Relaxed structures from a DFT study of gaseous SiH(NH2)3; name: triaminosilane

They can include metastable forms and fragments. An ion may have rearranged or come apart. Learned potentials proposed many of the starting structures.

The cation of SiH(NH2)3 (7 H, 3 N and 1 Si atoms, charge +1, doublet), relaxed in ωB97X-D3(BJ):
11
pbc="F F F"
Si -0.519 0.016 -0.235
H -1.982 0.024 -0.223
N 0.105 -1.294 0.75
H 1.075 -1.59 0.74
H -0.405 -1.687 1.535
N 0.097 1.169 0.942
H -0.414 1.435 1.778
H 1.068 1.464 0.979
N 0.183 0.127 -1.742
H -0.377 0.24 -2.574
H 1.169 0.096 -1.95
